Relaxed structures from a DFT study of these cases:
- H2O adsorbed on a full inhibitor layer of butylamine (bound by BuNH2 + OH* → C4H10N* + H2O; 4.2 per nm²) on amorphous HfO2 with 6.7 OH per nm²
- the reaction C4H10N* + H2O → BuNH2 + OH* at a full inhibitor layer of butylamine (bound by BuNH2 + OH* → C4H10N* + H2O; 4.2 per nm²) on amorphous HfO2 with 6.7 OH per nm²

They can include metastable forms and reference structures, such as a clean host or a free molecule. Learned potentials proposed many of the starting structures, and made any amorphous part.

A slab (C20H59Hf28N5O58), relaxed in r2SCAN+rVV10 with the first 49 atoms held:
170
Lattice="11.0452 0 0 -0.3012 10.8186 0 0 0 32.5" pbc="T T F"
H 3.936 6.808 6
O 4.147 7.473 6.655
H 0.503 1.544 7.021
H 2.618 3.776 7.005
O 1.034 0.885 7.479
O 1.971 3.436 7.627
H 6.892 8.544 7.691
O 1.544 9.102 7.869
O 9.528 8.735 8.066
Hf 3.057 7.979 8.209
H 4.377 10.627 8.22
O 2.018 6.307 8.3
O 4.565 9.685 8.312
O 6.901 8.257 8.61
Hf -0.088 9.996 8.559
O 10.165 4.413 8.75
Hf 2.333 1.742 8.914
O 4.261 1.958 8.916
Hf 1.026 4.792 8.981
H 6.879 6.044 8.958
O 9.872 0.572 9.287
O 6.962 5.309 9.578
O 7.571 2.533 9.751
Hf 8.725 8.243 9.782
O 1.72 0.124 9.932
Hf 5.617 9.168 10.042
O 1.548 3.061 10.13
Hf 8.717 4.309 10.109
O 3.958 7.954 10.117
Hf 5.618 2.347 10.356
O 9.403 6.454 10.389
O 10.53 9.066 10.431
O 5.564 0.263 10.567
Hf 8.797 1.012 10.78
O 7.66 9.826 10.836
O 0.983 5.385 10.872
O 5.046 4.194 10.951
O 6.887 7.56 10.973
O 9.74 2.813 11.216
Hf 6.206 5.764 11.69
O 1.466 8.172 11.661
Hf 0.733 10.249 11.7
Hf -0.152 6.857 11.828
Hf 0.517 3.438 11.92
O 7.726 4.499 11.956
O 4.279 2.079 12.061
O 6.846 1.814 12.203
Hf 3.387 7.977 12.179
O 5.192 9.052 12.168
O 9.979 0.182 12.253
O 4.173 6.118 12.35
O 1.008 1.496 12.36
O 2.797 10.191 12.538
Hf 5.146 0.29 12.631
O 10.28 5.034 12.586
Hf 4.037 3.961 12.811
O 9.399 8.103 12.785
Hf 7.37 8.684 12.753
O 2.074 4.013 13.162
O 6.731 6.885 13.463
O 6.698 10.463 13.488
Hf 7.477 3.151 13.585
O 5.793 4.295 13.63
O 0.445 9.915 13.724
O 0.389 6.871 13.894
Hf 10.79 1.07 13.991
O -0.054 3.154 14.22
O 3.005 8.125 14.245
O 8.86 1.743 14.257
O 4.459 0.079 14.543
Hf 10.237 5.141 14.566
Hf 10.147 8.609 14.73
O 8.294 4.689 14.84
Hf 2.241 10.099 14.76
O 3.857 2.802 14.931
O 7.926 8.748 14.86
H 5.724 4.959 15.009
Hf 7.902 0.151 15.138
O 1.562 1.224 15.111
O 6.561 1.9 15.074
Hf 1.873 3.351 15.147
O 3.215 5.253 15.177
Hf 1.895 6.821 15.347
Hf 7.476 6.66 15.386
O 9.616 10.522 15.372
O 9.503 6.835 15.587
O 0.756 5.045 15.799
O 5.847 5.41 15.912
O 0.955 8.626 15.854
Hf 4.866 1.454 15.969
O 6.181 10.741 16.66
N 3.08 10.689 16.837
Hf 4.155 4.94 16.993
H 6.064 9.826 16.962
H 9.154 1.956 17.088
H 7.238 3.031 17.066
H 3.696 9.908 17.081
O 2.817 6.651 17.228
N 2.438 3.478 17.347
N 7.068 7.447 17.277
H 8.487 8.964 17.346
H 2.82 2.579 17.637
N 5.219 3.012 17.631
H 1.713 0.81 17.654
H 8.852 0.408 17.923
H 6.46 6.902 17.885
H 1.446 9.908 17.928
C 2.083 10.801 17.911
C 9.284 1.406 18.029
C 6.658 3.173 17.979
H 0.838 4.662 17.993
H 9.507 6.733 18.042
H 2.663 7.13 18.045
C 8.004 8.258 18.037
H 10.358 1.266 18.164
C 1.378 3.779 18.337
H 6.872 4.201 18.303
H 10.617 8.941 18.259
H 0.644 2.959 18.353
H 4.735 2.799 18.504
C 9.128 7.488 18.74
H 6.727 1.208 18.846
N 4.757 5.74 18.819
H 4.532 7.815 18.809
H 7.49 8.892 18.781
C 7.113 2.209 19.069
H 0.714 6.832 19.077
C 8.635 2.136 19.2
C 10.277 8.4 19.151
C 2.972 0.199 19.299
H 3.673 1.046 19.282
H 9.049 3.148 19.289
H 5.291 5.108 19.409
C 4.54 6.985 19.532
H 8.734 6.948 19.61
H 3.275 10.144 19.58
C 1.883 4.012 19.755
H 2.48 4.931 19.778
C 0.404 7.637 19.751
H 1.27 8.284 19.928
H 9.921 9.162 19.856
H 6.668 2.517 20.024
H 2.567 3.204 20.048
H 3.556 7.008 20.043
H 1.3 1.31 20.051
H 8.892 1.616 20.128
H 6.595 7.138 20.104
H 5.558 9.412 20.284
C 1.902 0.447 20.355
H -0.008 4.807 20.39
H 0.912 10.417 20.381
C 5.615 7.288 20.569
H 0.138 7.177 20.706
H 0.238 3.133 20.832
C 0.744 4.103 20.763
C 5.537 8.704 21.122
H 5.546 6.561 21.388
H 4.573 8.853 21.622
H 7.642 8.91 21.579
C 2.481 0.683 21.743
H 3.173 1.531 21.74
C 1.219 4.538 22.142
H 1.688 5.524 22.096
C 6.676 9.023 22.08
H 2.737 10.628 22.087
H 1.7 0.893 22.476
H 1.959 3.839 22.539
H 6.612 10.045 22.457
H 0.395 4.592 22.856
H 6.67 8.348 22.939

A slab (C20H61Hf28N5O59), relaxed in r2SCAN+rVV10 with the first 49 atoms held:
173
Lattice="11.0452 0 0 -0.3012 10.8186 0 0 0 32.5" pbc="T T F"
H 3.936 6.808 6
O 4.147 7.473 6.655
H 0.503 1.544 7.021
H 2.618 3.776 7.005
O 1.034 0.885 7.479
O 1.971 3.436 7.627
H 6.892 8.544 7.691
O 1.544 9.102 7.869
O 9.528 8.735 8.066
Hf 3.057 7.979 8.209
H 4.377 10.627 8.22
O 2.018 6.307 8.3
O 4.565 9.685 8.312
O 6.901 8.257 8.61
Hf -0.088 9.996 8.559
O 10.165 4.413 8.75
Hf 2.333 1.742 8.914
O 4.261 1.958 8.916
Hf 1.026 4.792 8.981
H 6.879 6.044 8.958
O 9.872 0.572 9.287
O 6.962 5.309 9.578
O 7.571 2.533 9.751
Hf 8.725 8.243 9.782
O 1.72 0.124 9.932
Hf 5.617 9.168 10.042
O 1.548 3.061 10.13
Hf 8.717 4.309 10.109
O 3.958 7.954 10.117
Hf 5.618 2.347 10.356
O 9.403 6.454 10.389
O 10.53 9.066 10.431
O 5.564 0.263 10.567
Hf 8.797 1.012 10.78
O 7.66 9.826 10.836
O 0.983 5.385 10.872
O 5.046 4.194 10.951
O 6.887 7.56 10.973
O 9.74 2.813 11.216
Hf 6.206 5.764 11.69
O 1.466 8.172 11.661
Hf 0.733 10.249 11.7
Hf -0.152 6.857 11.828
Hf 0.517 3.438 11.92
O 7.726 4.499 11.956
O 4.279 2.079 12.061
O 6.846 1.814 12.203
Hf 3.387 7.977 12.179
O 5.192 9.052 12.168
O 9.971 0.182 12.255
O 1.004 1.492 12.357
O 4.173 6.124 12.351
O 2.795 10.191 12.542
Hf 5.138 0.291 12.636
O 10.275 5.037 12.576
Hf 4.038 3.96 12.817
O 9.396 8.104 12.8
Hf 7.37 8.683 12.762
O 2.071 4.029 13.155
O 6.737 6.879 13.463
O 6.693 10.458 13.505
Hf 7.475 3.149 13.572
O 5.801 4.32 13.616
O 0.437 9.916 13.726
O 0.407 6.865 13.889
Hf 10.776 1.067 13.987
O -0.054 3.152 14.199
O 8.856 1.751 14.276
O 3.037 8.128 14.272
O 4.458 0.068 14.553
Hf 10.262 5.137 14.553
Hf 10.143 8.614 14.74
O 8.312 4.689 14.833
Hf 2.228 10.117 14.777
O 3.851 2.81 14.878
O 7.901 8.716 14.893
O 6.538 1.941 15.021
H 5.701 4.973 15.002
O 1.544 1.23 15.101
Hf 1.876 3.342 15.133
Hf 7.875 0.174 15.154
O 3.225 5.269 15.179
Hf 7.518 6.595 15.358
Hf 1.896 6.819 15.363
O 9.593 10.517 15.371
O 9.533 6.823 15.582
H 4.729 8.282 15.713
O 0.767 5.03 15.789
O 5.841 5.42 15.905
O 0.957 8.635 15.852
Hf 4.863 1.473 15.961
O 4.975 8.504 16.625
O 6.443 0.028 16.655
H 5.742 9.934 16.723
N 3.034 10.759 16.833
H 5.833 7.972 16.894
Hf 4.143 4.943 17.004
H 9.15 1.891 17.13
H 7.237 2.986 17.064
H 3.643 9.97 17.072
N 2.445 3.463 17.33
O 2.721 6.569 17.277
N 7.163 7.244 17.343
H 8.504 8.834 17.356
H 2.822 2.561 17.615
N 5.213 3.019 17.617
H 1.665 0.875 17.674
C 2.34 0.045 17.909
H 1.403 9.969 17.92
H 8.798 0.358 17.971
C 6.653 3.155 17.97
H 0.837 4.64 17.974
H 6.689 6.595 17.972
H 2.711 7.159 18.033
C 9.251 1.348 18.078
H 9.629 6.665 18.078
C 8.068 8.125 18.071
H 10.32 1.189 18.235
H 0.646 2.932 18.321
C 1.375 3.755 18.315
H 6.884 4.184 18.28
H 10.667 8.899 18.317
H 4.725 2.788 18.483
N 4.762 5.706 18.838
C 9.214 7.402 18.775
H 7.525 8.749 18.801
H 6.675 1.204 18.869
H 4.475 7.766 18.88
C 7.078 2.201 19.08
C 8.596 2.103 19.23
H 0.808 6.83 19.181
C 10.323 8.354 19.205
C 2.941 0.233 19.297
H 3.638 1.084 19.291
H 9.028 3.107 19.313
H 5.238 5.034 19.435
H 3.254 10.175 19.548
H 8.832 6.842 19.639
C 4.531 6.929 19.587
C 1.872 3.985 19.736
H 2.471 4.902 19.76
C 0.455 7.629 19.841
H 9.925 9.109 19.895
H 6.63 2.535 20.025
H 2.549 3.174 20.036
H 1.297 8.3 20.036
H 1.268 1.311 20.094
H 3.564 6.906 20.127
H 6.6 7.114 20.116
H 8.831 1.59 20.168
H 5.54 9.368 20.314
C 1.885 0.451 20.372
H -0.013 4.801 20.361
H 0.905 10.412 20.394
C 5.626 7.245 20.6
C 0.726 4.085 20.736
H 0.206 3.122 20.797
H 0.174 7.167 20.791
C 5.533 8.661 21.153
H 5.589 6.518 21.421
H 7.637 8.894 21.603
H 4.569 8.796 21.657
C 2.486 0.67 21.753
H 3.159 1.532 21.755
C 1.197 4.507 22.121
H 1.685 5.484 22.082
C 6.671 8.996 22.107
H 2.767 10.619 22.068
H 1.716 0.848 22.507
H 1.921 3.793 22.521
H 6.596 10.02 22.48
H 0.368 4.573 22.828
H 6.675 8.325 22.969

A slab (C20H61Hf28N5O59), relaxed in r2SCAN+rVV10 with the first 49 atoms held:
173
Lattice="11.0452 0 0 -0.3012 10.8186 0 0 0 32.5" pbc="T T F"
H 3.936 6.808 6
O 4.147 7.473 6.655
H 0.503 1.544 7.021
H 2.618 3.776 7.005
O 1.034 0.885 7.479
O 1.971 3.436 7.627
H 6.892 8.544 7.691
O 1.544 9.102 7.869
O 9.528 8.735 8.066
Hf 3.057 7.979 8.209
H 4.377 10.627 8.22
O 2.018 6.307 8.3
O 4.565 9.685 8.312
O 6.901 8.257 8.61
Hf -0.088 9.996 8.559
O 10.165 4.413 8.75
Hf 2.333 1.742 8.914
O 4.261 1.958 8.916
Hf 1.026 4.792 8.981
H 6.879 6.044 8.958
O 9.872 0.572 9.287
O 6.962 5.309 9.578
O 7.571 2.533 9.751
Hf 8.725 8.243 9.782
O 1.72 0.124 9.932
Hf 5.617 9.168 10.042
O 1.548 3.061 10.13
Hf 8.717 4.309 10.109
O 3.958 7.954 10.117
Hf 5.618 2.347 10.356
O 9.403 6.454 10.389
O 10.53 9.066 10.431
O 5.564 0.263 10.567
Hf 8.797 1.012 10.78
O 7.66 9.826 10.836
O 0.983 5.385 10.872
O 5.046 4.194 10.951
O 6.887 7.56 10.973
O 9.74 2.813 11.216
Hf 6.206 5.764 11.69
O 1.466 8.172 11.661
Hf 0.733 10.249 11.7
Hf -0.152 6.857 11.828
Hf 0.517 3.438 11.92
O 7.726 4.499 11.956
O 4.279 2.079 12.061
O 6.846 1.814 12.203
Hf 3.387 7.977 12.179
O 5.192 9.052 12.168
O 9.985 0.189 12.25
O 1.016 1.5 12.358
O 4.178 6.125 12.362
Hf 5.171 0.296 12.637
O 10.277 5.038 12.588
O 2.795 10.184 12.562
Hf 4.035 3.958 12.803
O 9.406 8.123 12.778
Hf 7.379 8.663 12.757
O 2.073 4.028 13.164
O 6.792 6.852 13.43
O 6.702 10.451 13.499
Hf 7.478 3.164 13.586
O 5.783 4.283 13.631
O 0.442 9.921 13.723
O 0.387 6.882 13.896
Hf 10.793 1.077 13.986
O -0.054 3.156 14.219
O 8.86 1.747 14.25
O 3.039 8.099 14.269
O 4.479 0.047 14.559
Hf 10.196 5.154 14.568
Hf 10.13 8.61 14.727
O 8.273 4.677 14.844
Hf 2.227 10.118 14.762
O 3.844 2.808 14.916
O 7.941 8.774 14.884
H 5.746 4.866 15.046
H 4.629 7.88 15.001
Hf 7.924 0.156 15.138
O 1.571 1.228 15.107
O 6.545 1.879 15.056
Hf 1.858 3.37 15.144
O 3.203 5.27 15.204
Hf 1.856 6.812 15.377
O 9.63 10.542 15.38
Hf 7.395 6.685 15.465
O 9.466 6.846 15.543
O 5.388 7.976 15.625
H 5.543 8.931 15.674
O 0.727 5.05 15.804
O 0.962 8.641 15.849
Hf 4.847 1.476 15.957
O 5.86 5.301 15.956
O 6.201 10.742 16.671
N 3.085 10.701 16.836
Hf 4.144 4.94 17.019
H 7.214 2.962 17.088
H 3.7 9.915 17.068
H 9.136 1.889 17.157
N 2.429 3.474 17.345
O 2.768 6.633 17.265
H 6.227 10.063 17.354
N 7.431 7.143 17.478
H 8.846 8.674 17.485
H 2.805 2.568 17.621
N 5.191 2.988 17.65
H 1.737 0.831 17.684
H 1.436 9.922 17.9
C 2.091 10.802 17.914
H 8.846 0.353 18.016
C 6.634 3.136 17.995
H 0.872 4.687 18.044
C 9.259 1.361 18.111
H 6.671 6.808 18.061
H 2.653 7.139 18.072
H 9.928 6.529 18.21
C 8.362 7.981 18.193
H 10.334 1.239 18.263
H 0.614 2.978 18.327
C 1.378 3.769 18.346
H 6.866 4.17 18.287
H 4.705 2.767 18.519
H -0.11 8.754 18.571
H 4.683 7.836 18.745
N 4.771 5.75 18.827
H 6.672 1.194 18.918
C 9.483 7.236 18.919
H 7.853 8.636 18.924
C 7.072 2.196 19.112
C 2.982 0.138 19.308
H 3.697 0.973 19.325
C 8.592 2.111 19.259
H 9.01 3.122 19.334
H 5.328 5.13 19.407
C 10.546 8.197 19.431
H 1.074 6.716 19.537
C 4.62 7.03 19.494
H 3.267 10.061 19.558
H 9.063 6.642 19.742
C 1.898 3.916 19.77
H 2.526 4.812 19.835
H 2.558 3.073 20.017
H 3.628 7.133 19.976
H 1.328 1.25 20.094
H 6.625 2.534 20.057
H 6.666 7.057 20.142
H 10.082 8.942 20.091
H 8.834 1.606 20.199
C 0.645 7.508 20.158
H 5.788 9.405 20.21
H 0.901 10.349 20.347
C 1.909 0.364 20.366
H 1.447 8.206 20.418
H 0.038 4.734 20.466
C 5.68 7.291 20.559
H 0.232 3.032 20.811
C 0.77 3.987 20.792
H 0.305 7.039 21.084
C 5.681 8.727 21.066
H 5.529 6.599 21.397
H 4.709 8.961 21.515
H 7.772 8.793 21.619
C 2.479 0.528 21.767
H 3.192 1.356 21.806
C 6.796 8.996 22.067
H 2.708 10.444 22.081
C 1.269 4.327 22.189
H 1.777 5.295 22.193
H 6.792 10.034 22.406
H 1.696 0.727 22.501
H 1.984 3.58 22.54
H 0.453 4.373 22.912
H 6.697 8.356 22.947

A slab (C20H59Hf28N5O58), relaxed in r2SCAN+rVV10 with the first 49 atoms held:
170
Lattice="11.0452 0 0 -0.3012 10.8186 0 0 0 32.5" pbc="T T F"
H 3.936 6.808 6
O 4.147 7.473 6.655
H 0.503 1.544 7.021
H 2.618 3.776 7.005
O 1.034 0.885 7.479
O 1.971 3.436 7.627
H 6.892 8.544 7.691
O 1.544 9.102 7.869
O 9.528 8.735 8.066
Hf 3.057 7.979 8.209
H 4.377 10.627 8.22
O 2.018 6.307 8.3
O 4.565 9.685 8.312
O 6.901 8.257 8.61
Hf -0.088 9.996 8.559
O 10.165 4.413 8.75
Hf 2.333 1.742 8.914
O 4.261 1.958 8.916
Hf 1.026 4.792 8.981
H 6.879 6.044 8.958
O 9.872 0.572 9.287
O 6.962 5.309 9.578
O 7.571 2.533 9.751
Hf 8.725 8.243 9.782
O 1.72 0.124 9.932
Hf 5.617 9.168 10.042
O 1.548 3.061 10.13
Hf 8.717 4.309 10.109
O 3.958 7.954 10.117
Hf 5.618 2.347 10.356
O 9.403 6.454 10.389
O 10.53 9.066 10.431
O 5.564 0.263 10.567
Hf 8.797 1.012 10.78
O 7.66 9.826 10.836
O 0.983 5.385 10.872
O 5.046 4.194 10.951
O 6.887 7.56 10.973
O 9.74 2.813 11.216
Hf 6.206 5.764 11.69
O 1.466 8.172 11.661
Hf 0.733 10.249 11.7
Hf -0.152 6.857 11.828
Hf 0.517 3.438 11.92
O 7.726 4.499 11.956
O 4.279 2.079 12.061
O 6.846 1.814 12.203
Hf 3.387 7.977 12.179
O 5.192 9.052 12.168
O 9.981 0.18 12.254
O 1.008 1.497 12.361
O 4.177 6.118 12.35
O 2.795 10.19 12.536
Hf 5.146 0.29 12.628
O 10.286 5.037 12.597
Hf 7.375 8.688 12.747
Hf 4.038 3.962 12.811
O 9.401 8.101 12.785
O 2.075 4.002 13.152
O 6.734 6.89 13.472
O 6.702 10.463 13.476
Hf 7.491 3.152 13.58
O 5.799 4.292 13.624
O 0.449 9.914 13.727
O 0.377 6.88 13.908
Hf 10.799 1.071 13.995
O 8.872 1.746 14.248
O -0.053 3.159 14.232
O 3.001 8.122 14.24
O 4.462 0.063 14.537
Hf 10.232 5.154 14.582
Hf 10.149 8.608 14.737
O 8.293 4.697 14.837
Hf 2.241 10.099 14.771
O 3.864 2.808 14.949
O 7.942 8.762 14.851
H 5.753 4.927 14.987
Hf 7.914 0.149 15.123
O 1.57 1.221 15.115
O 6.576 1.896 15.056
Hf 1.866 3.359 15.144
O 3.199 5.232 15.148
Hf 7.457 6.691 15.39
Hf 1.905 6.823 15.352
O 9.628 10.526 15.382
O 9.48 6.846 15.629
O 0.755 5.058 15.814
O 5.86 5.375 15.898
O 0.958 8.625 15.858
Hf 4.886 1.443 15.954
O 6.208 10.714 16.638
N 3.129 10.695 16.837
Hf 4.164 4.877 16.947
H 6.092 9.771 16.859
H 7.251 3.002 17.041
H 9.205 2.056 17.082
H 3.785 9.946 17.074
O 2.936 6.679 17.18
N 6.802 7.562 17.183
N 2.424 3.473 17.326
H 2.704 2.541 17.62
N 5.239 2.947 17.618
H 6.073 7.017 17.641
H 1.636 0.541 17.673
H 8.398 8.788 17.774
H 9.074 0.498 17.932
C 2.577 0.091 18.014
C 9.398 1.539 18.03
C 6.674 3.131 17.958
H 2.885 7.223 17.969
H 0.445 3.563 18.134
H 1.492 8.931 18.119
H 10.482 1.521 18.161
C 7.581 8.211 18.229
C 1.453 3.946 18.343
H 6.879 4.163 18.279
H 1.374 5.032 18.262
H 4.747 2.765 18.493
H 3.04 0.809 18.716
H 6.843 1.163 18.804
N 4.689 5.547 18.845
H 9.053 6.743 18.827
H 6.971 8.947 18.785
C 1.975 9.643 18.796
C 7.162 2.183 19.046
H 2.929 9.207 19.13
C 8.683 2.213 19.196
C 8.156 7.218 19.246
H 9.019 3.254 19.289
H 5.407 4.966 19.268
H 7.42 6.414 19.375
H 4.737 7.586 19.44
H 0.126 10.283 19.679
C 1.848 3.569 19.764
C 4.357 6.605 19.78
H 1.794 2.48 19.887
H 2.892 3.863 19.929
H 3.262 6.715 19.862
H 6.682 2.454 19.995
C 1.091 9.883 20.012
H 8.968 1.714 20.127
H 0.418 7.835 20.188
H 9.164 8.661 20.49
H -0.088 4.005 20.598
C 8.457 7.832 20.605
H 1.056 5.329 20.695
H 1.542 10.651 20.651
C 0.962 4.243 20.804
C 0.877 8.607 20.811
H 7.534 8.276 21.001
H 5.996 6.227 21.101
C 4.908 6.345 21.176
H 9.927 6.366 21.237
H 1.83 8.216 21.173
H 4.516 5.386 21.538
C 9 6.814 21.6
H 0.23 8.763 21.676
H 8.284 6.001 21.752
H 4.891 8.412 21.761
C 1.309 3.84 22.23
C 4.596 7.444 22.182
H 3.515 7.495 22.343
H 1.175 2.765 22.376
H 2.351 4.075 22.459
H 9.205 7.263 22.575
H 0.682 4.357 22.959
H 6.385 7.219 23.384
C 5.3 7.228 23.515
H 5.012 6.272 23.958
H 5.055 8.014 24.231

A slab (C16H50Hf28N4O59), relaxed in r2SCAN+rVV10 with the first 49 atoms held:
157
Lattice="11.0452 0 0 -0.3012 10.8186 0 0 0 32.5" pbc="T T F"
H 3.936 6.808 6
O 4.147 7.473 6.655
H 0.503 1.544 7.021
H 2.618 3.776 7.005
O 1.034 0.885 7.479
O 1.971 3.436 7.627
H 6.892 8.544 7.691
O 1.544 9.102 7.869
O 9.528 8.735 8.066
Hf 3.057 7.979 8.209
H 4.377 10.627 8.22
O 2.018 6.307 8.3
O 4.565 9.685 8.312
O 6.901 8.257 8.61
Hf -0.088 9.996 8.559
O 10.165 4.413 8.75
Hf 2.333 1.742 8.914
O 4.261 1.958 8.916
Hf 1.026 4.792 8.981
H 6.879 6.044 8.958
O 9.872 0.572 9.287
O 6.962 5.309 9.578
O 7.571 2.533 9.751
Hf 8.725 8.243 9.782
O 1.72 0.124 9.932
Hf 5.617 9.168 10.042
O 1.548 3.061 10.13
Hf 8.717 4.309 10.109
O 3.958 7.954 10.117
Hf 5.618 2.347 10.356
O 9.403 6.454 10.389
O 10.53 9.066 10.431
O 5.564 0.263 10.567
Hf 8.797 1.012 10.78
O 7.66 9.826 10.836
O 0.983 5.385 10.872
O 5.046 4.194 10.951
O 6.887 7.56 10.973
O 9.74 2.813 11.216
Hf 6.206 5.764 11.69
O 1.466 8.172 11.661
Hf 0.733 10.249 11.7
Hf -0.152 6.857 11.828
Hf 0.517 3.438 11.92
O 7.726 4.499 11.956
O 4.279 2.079 12.061
O 6.846 1.814 12.203
Hf 3.387 7.977 12.179
O 5.192 9.052 12.168
O 9.979 0.177 12.251
O 4.175 6.119 12.35
O 1.005 1.494 12.354
O 2.791 10.19 12.55
Hf 5.149 0.292 12.631
O 10.282 5.04 12.589
Hf 4.041 3.962 12.816
O 9.401 8.105 12.791
Hf 7.37 8.679 12.755
O 2.076 4.008 13.152
O 6.735 6.882 13.465
O 6.701 10.461 13.488
Hf 7.485 3.153 13.581
O 5.801 4.296 13.629
O 0.452 9.912 13.726
O 0.394 6.876 13.902
Hf 10.787 1.07 13.987
O -0.061 3.156 14.206
O 3.007 8.123 14.242
O 8.857 1.738 14.264
O 4.458 0.07 14.539
Hf 10.245 5.145 14.572
Hf 10.151 8.607 14.733
O 8.302 4.687 14.842
Hf 2.243 10.094 14.764
O 3.862 2.798 14.933
O 7.923 8.744 14.866
H 5.737 4.942 15.007
Hf 7.902 0.145 15.139
O 1.541 1.229 15.098
O 6.556 1.907 15.059
Hf 1.867 3.342 15.133
O 3.215 5.242 15.157
Hf 7.48 6.652 15.394
Hf 1.909 6.817 15.351
O 9.615 10.517 15.371
O 9.507 6.838 15.592
O 0.761 5.039 15.808
O 5.856 5.385 15.917
O 0.982 8.644 15.863
Hf 4.883 1.437 15.964
O 3.091 10.796 16.721
O 6.169 10.758 16.656
H 5.962 9.857 16.943
Hf 4.158 4.892 16.971
H 9.167 2.002 17.082
H 7.233 3.008 17.07
O 2.858 6.636 17.209
N 2.44 3.437 17.311
N 7.089 7.409 17.293
H 8.407 9.014 17.337
H 2.47 10.815 17.454
H 2.753 2.497 17.554
N 5.218 2.958 17.637
H 8.953 0.44 17.914
H 6.473 6.878 17.904
C 9.331 1.46 18.021
C 6.654 3.134 17.985
H 2.769 7.159 18.007
C 7.975 8.287 18.038
H 10.413 1.378 18.149
H 0.474 3.334 18.14
H 9.589 6.878 18.051
C 1.446 3.803 18.344
H 6.854 4.164 18.315
H 1.274 4.88 18.287
H 10.561 9.148 18.28
H 4.723 2.763 18.508
C 9.151 7.603 18.745
H 6.777 1.163 18.834
N 4.71 5.633 18.837
H 7.422 8.894 18.777
H 4.479 7.711 18.883
C 7.13 2.173 19.067
H 0.797 7.167 19.149
C 8.653 2.154 19.197
C 10.226 8.599 19.169
H 9.026 3.181 19.292
H 5.266 4.998 19.403
C 4.5 6.863 19.583
H 8.792 7.035 19.613
C 1.906 3.42 19.743
H 2.088 2.335 19.78
C 0.381 7.925 19.82
H 2.867 3.911 19.941
H 9.799 9.344 19.853
H 6.676 2.46 20.024
H 8.93 1.637 20.122
H 3.528 6.866 20.112
H 6.568 7.045 20.104
H 1.172 8.641 20.059
H 5.468 9.28 20.415
H -0.052 3.3 20.625
C 5.597 7.148 20.602
H 0.1 7.418 20.747
C 0.904 3.794 20.827
H 0.709 4.871 20.773
C 5.497 8.536 21.22
H 5.571 6.385 21.39
H 7.611 8.783 21.615
H 4.548 8.632 21.76
C 1.39 3.425 22.222
C 6.661 8.844 22.153
H 1.563 2.349 22.303
H 2.332 3.929 22.453
H 6.583 9.845 22.581
H 0.665 3.704 22.989
H 6.703 8.13 22.978

A molecule (C4H11N), relaxed in r2SCAN+rVV10:
16
C4H11N
C -0.415 -0.305 2.239
C -0.664 -0.005 0.767
C 0.476 -0.479 -0.125
C 0.268 -0.178 -1.603
N 0.228 1.267 -1.838
H -1.239 0.042 2.865
H -0.297 -1.378 2.409
H 0.497 0.184 2.589
H -1.592 -0.489 0.442
H -0.811 1.067 0.619
H 0.615 -1.559 -0.002
H 1.414 -0.014 0.204
H 1.045 -0.693 -2.187
H -0.694 -0.592 -1.922
H 0.029 1.462 -2.811
H 1.139 1.669 -1.645
